Relaxed point defects in AlTaN2 (P63/mmc)

Each is one defect in a periodic cell, named by the atoms that it adds and removes. Nearby atoms may have rearranged, and its site needn't be the most stable one. Unless it was free, the lattice is the bulk crystal's, which may come from another functional.

One interstitial H atom (Al24HN48Ta24, charge -1), loosely relaxed in r2SCAN:
97
Lattice="8.7275 5.0388 0 0 10.0777 0 0 0 10.2752" pbc="T T T"
Al 4.329 7.548 0.004
Al 2.916 10.074 0.019
Al 5.81 10.112 0.005
Al 1.361 2.491 0.057
Al 8.706 5.133 0.059
N 8.37 6.924 0.956
H 1.169 1.009 1.065
N 1.454 4.186 1.11
N 4.374 4.193 1.118
N 7.283 4.205 1.11
N 0.01 6.712 1.118
N 2.911 6.683 1.127
N 5.749 6.715 1.117
N 4.381 9.228 1.127
N 7.241 9.3 1.117
N 5.85 11.774 1.127
N 1.541 9.121 1.153
N 3.056 11.74 1.154
Ta 7.289 5.895 2.531
Ta 8.721 8.375 2.531
Ta 2.925 3.339 2.559
Ta 1.463 5.856 2.566
Ta 4.37 5.862 2.566
Ta 0.024 8.394 2.559
Ta 2.94 8.358 2.586
Ta 5.826 8.394 2.563
Ta 1.602 10.833 2.606
Ta 4.414 10.91 2.586
Ta 7.289 10.92 2.566
Ta 5.842 13.441 2.566
N 0.037 1.658 3.993
N 1.465 4.181 4.003
N 4.379 4.19 4.009
N 0.014 6.708 4.009
N 2.921 6.693 4.02
N 5.832 6.711 4.007
N 1.467 9.183 4.047
N 4.388 9.223 4.03
N 7.286 9.229 4.007
N 2.963 11.773 4.047
N 5.846 11.758 4.02
N 7.293 14.276 4.003
Al 1.465 2.511 5.126
Al 0.01 5.027 5.121
Al 2.917 5.028 5.129
Al 5.833 5.035 5.121
Al 1.461 7.544 5.14
Al 4.377 7.55 5.134
Al 7.291 7.547 5.113
Al 0.011 10.072 5.126
Al 5.832 10.069 5.134
Al 4.379 12.597 5.14
Al 7.286 12.595 5.13
Al 2.925 10.068 5.153
N 0.002 3.356 6.25
N 7.276 5.878 6.25
N 2.91 3.36 6.265
N 1.456 5.875 6.254
N 4.364 5.874 6.253
N -0.001 8.396 6.265
N 2.911 8.394 6.268
N 5.82 8.397 6.255
N 1.457 10.916 6.268
N 4.367 10.916 6.268
N 7.277 10.918 6.253
N 5.822 13.437 6.255
Ta 2.905 1.684 7.716
Ta 1.453 4.199 7.7
Ta 4.361 4.196 7.701
Ta 7.271 4.199 7.7
Ta 0 6.721 7.701
Ta 2.907 6.716 7.7
Ta 5.81 6.714 7.683
Ta 8.719 6.722 7.703
Ta 1.448 9.238 7.716
Ta 4.358 9.24 7.7
Ta 7.272 9.247 7.683
Ta 5.819 11.759 7.7
N 5.818 3.36 9.144
N 1.453 5.877 9.144
N 4.356 5.874 9.135
N 7.237 5.867 9.099
N 2.912 8.392 9.146
N 5.781 8.419 9.12
N 8.719 8.433 9.099
N 4.37 10.916 9.146
N 7.272 10.925 9.135
N 1.449 0.842 9.171
N 2.9 3.35 9.153
N 0.003 8.409 9.153
Al 7.132 7.639 10.181
Al 4.374 2.524 10.274
Al 2.904 5.015 10.268
Al 5.814 5.049 10.265
Al 1.455 7.547 10.274
Al 8.716 10.076 10.265
Al 7.291 12.613 10.268

One interstitial H atom (Al46HN92Ta46, charge +1), loosely relaxed in r2SCAN:
185
Lattice="10.1821 7.5582 0 -1.4546 7.5582 10.2752 7.2729 -2.5194 10.2752" pbc="T T T"
Al -0.001 0.001 0.002
N 2.91 1.681 1.126
N 8.728 6.718 1.126
Ta 1.456 0.84 2.569
Ta 2.91 3.361 2.568
Ta 5.818 3.36 2.568
Ta 7.272 5.878 2.569
Ta 10.183 5.878 2.57
Ta 8.727 8.398 2.569
N 2.912 1.679 4.014
N 5.819 1.679 4.014
N 1.455 4.202 4.014
N 4.366 4.2 4.011
N 7.273 4.198 4.013
N 5.818 6.718 4.013
N 8.727 6.718 4.014
N 11.638 6.716 4.011
N 10.181 9.236 4.013
Al 2.909 -0.008 5.126
Al 1.455 2.519 5.117
Al 4.371 2.525 5.126
Al 7.276 2.519 5.136
Al 2.917 5.043 5.126
Al 5.821 5.04 5.135
Al 8.727 5.036 5.137
Al 11.636 5.035 5.137
Al 10.183 7.549 5.126
Al 7.269 7.556 5.135
Al 8.721 10.082 5.126
N 4.366 0.838 6.27
N 7.274 0.839 6.262
N 2.912 3.362 6.264
N 5.817 3.36 6.264
N 8.726 3.359 6.263
N 1.454 5.882 6.27
N 4.363 5.878 6.264
N 7.271 5.878 6.262
N 10.182 5.88 6.264
N 13.089 5.88 6.264
N 5.816 8.398 6.262
N 8.724 8.397 6.27
N 11.636 8.394 6.263
N 10.178 10.92 6.264
Ta 2.967 1.646 7.706
Ta 5.833 1.681 7.706
Ta 8.727 1.68 7.706
Ta 4.369 4.203 7.706
Ta 7.272 4.199 7.706
Ta 10.181 4.198 7.706
Ta 13.092 4.199 7.706
Ta 1.455 4.266 7.706
Ta 2.915 6.73 7.706
Ta 5.818 6.719 7.706
Ta 8.719 6.707 7.706
Ta 11.636 6.712 7.706
Ta 14.553 6.705 7.706
Ta 4.363 9.238 7.706
Ta 7.259 9.237 7.706
Ta 10.124 9.203 7.706
H 11.637 10.077 7.706
Ta 8.721 11.76 7.706
N 4.367 0.838 9.142
N 10.182 0.84 9.149
N 2.913 3.361 9.149
N 5.817 3.359 9.148
N 11.637 3.36 9.15
N 1.454 5.882 9.142
N 4.364 5.878 9.148
N 10.183 5.88 9.149
N 13.09 5.879 9.149
N 8.724 8.397 9.142
N 11.637 8.394 9.149
N 4.364 10.918 9.149
N 7.274 10.918 9.148
N 10.178 10.919 9.149
N 8.727 13.435 9.149
N 7.274 0.839 9.151
N 8.727 3.359 9.15
N 7.271 5.877 9.151
N 16.002 5.877 9.151
N 2.909 8.4 9.151
N 5.816 8.398 9.151
Al 5.823 -0.003 10.278
Al 8.729 0.002 10.276
Al 4.37 2.524 10.286
Al 7.276 2.519 10.276
Al 10.183 2.519 10.274
Al 13.091 2.519 10.275
Al 2.917 5.043 10.287
Al 5.821 5.04 10.278
Al 8.727 5.037 10.277
Al 11.637 5.035 10.277
Al 14.546 5.036 10.277
Al 10.183 7.55 10.287
Al 13.091 7.55 10.287
Al 1.455 7.565 10.277
Al 4.364 7.561 10.278
Al 7.269 7.556 10.278
Al 2.91 10.08 10.275
Al 5.816 10.078 10.277
Al 8.72 10.083 10.287
Al 11.636 10.078 10.296
Al 7.269 12.598 10.277
Al 10.174 12.601 10.286
N 7.274 -0.84 11.401
N 5.819 1.679 11.399
N 8.728 1.68 11.401
N 11.637 1.68 11.4
N 4.365 4.2 11.402
N 7.273 4.198 11.401
N 10.182 4.199 11.4
N 13.091 4.199 11.401
N 0.001 6.719 11.399
N 2.908 6.719 11.399
N 5.818 6.718 11.401
N 8.727 6.719 11.399
N 11.637 6.717 11.402
N 14.547 6.719 11.4
N 4.363 9.239 11.402
N 7.273 9.238 11.4
N 10.18 9.237 11.4
N 13.094 9.237 11.4
N 5.818 11.757 11.401
N 8.726 11.758 11.402
N 11.637 11.76 11.399
Ta 7.274 0.841 12.844
Ta 5.819 3.358 12.844
Ta 8.729 3.359 12.844
Ta 11.636 3.359 12.844
Ta 1.455 5.879 12.844
Ta 4.364 5.878 12.845
Ta 7.274 5.878 12.845
Ta 10.183 5.879 12.845
Ta 13.091 5.878 12.845
Ta 2.91 8.398 12.845
Ta 5.819 8.399 12.845
Ta 8.728 8.399 12.845
Ta 11.637 8.399 12.846
Ta 14.546 8.398 12.844
Ta 7.274 10.918 12.846
Ta 10.182 10.919 12.846
Ta 13.091 10.918 12.846
N 5.817 1.68 14.286
N 4.365 4.198 14.288
N 7.274 4.199 14.289
N 10.182 4.2 14.289
N 2.911 6.718 14.289
N 5.82 6.718 14.287
N 8.729 6.719 14.287
N 11.637 6.719 14.287
N 14.546 6.718 14.289
N 7.274 9.238 14.287
N 10.183 9.239 14.288
N 13.092 9.238 14.288
N 8.728 11.757 14.288
N 11.637 11.757 14.288
Al 7.265 2.523 15.401
Al 5.818 5.04 15.41
Al 8.727 5.045 15.41
Al 11.636 5.041 15.411
Al 4.369 7.556 15.41
Al 7.274 7.56 15.411
Al 10.182 7.561 15.413
Al 13.089 7.559 15.411
Al 8.728 10.077 15.414
Al 11.636 10.077 15.413
Al 14.542 10.079 15.411
Al 13.092 12.595 15.411
N 5.818 3.358 16.539
N 4.365 5.877 16.536
N 7.272 5.88 16.537
N 10.182 5.881 16.537
N 8.727 8.398 16.539
N 11.637 8.398 16.538
N 14.546 8.398 16.539
N 10.182 10.918 16.538
N 13.091 10.918 16.537
Ta 7.265 4.21 17.981
Ta 5.818 6.719 17.981
Ta 8.728 6.719 17.981
Ta 10.182 9.239 17.981
Ta 13.091 9.239 17.981
Ta 14.546 11.757 17.981
N 7.272 5.881 19.426
N 13.092 10.918 19.425
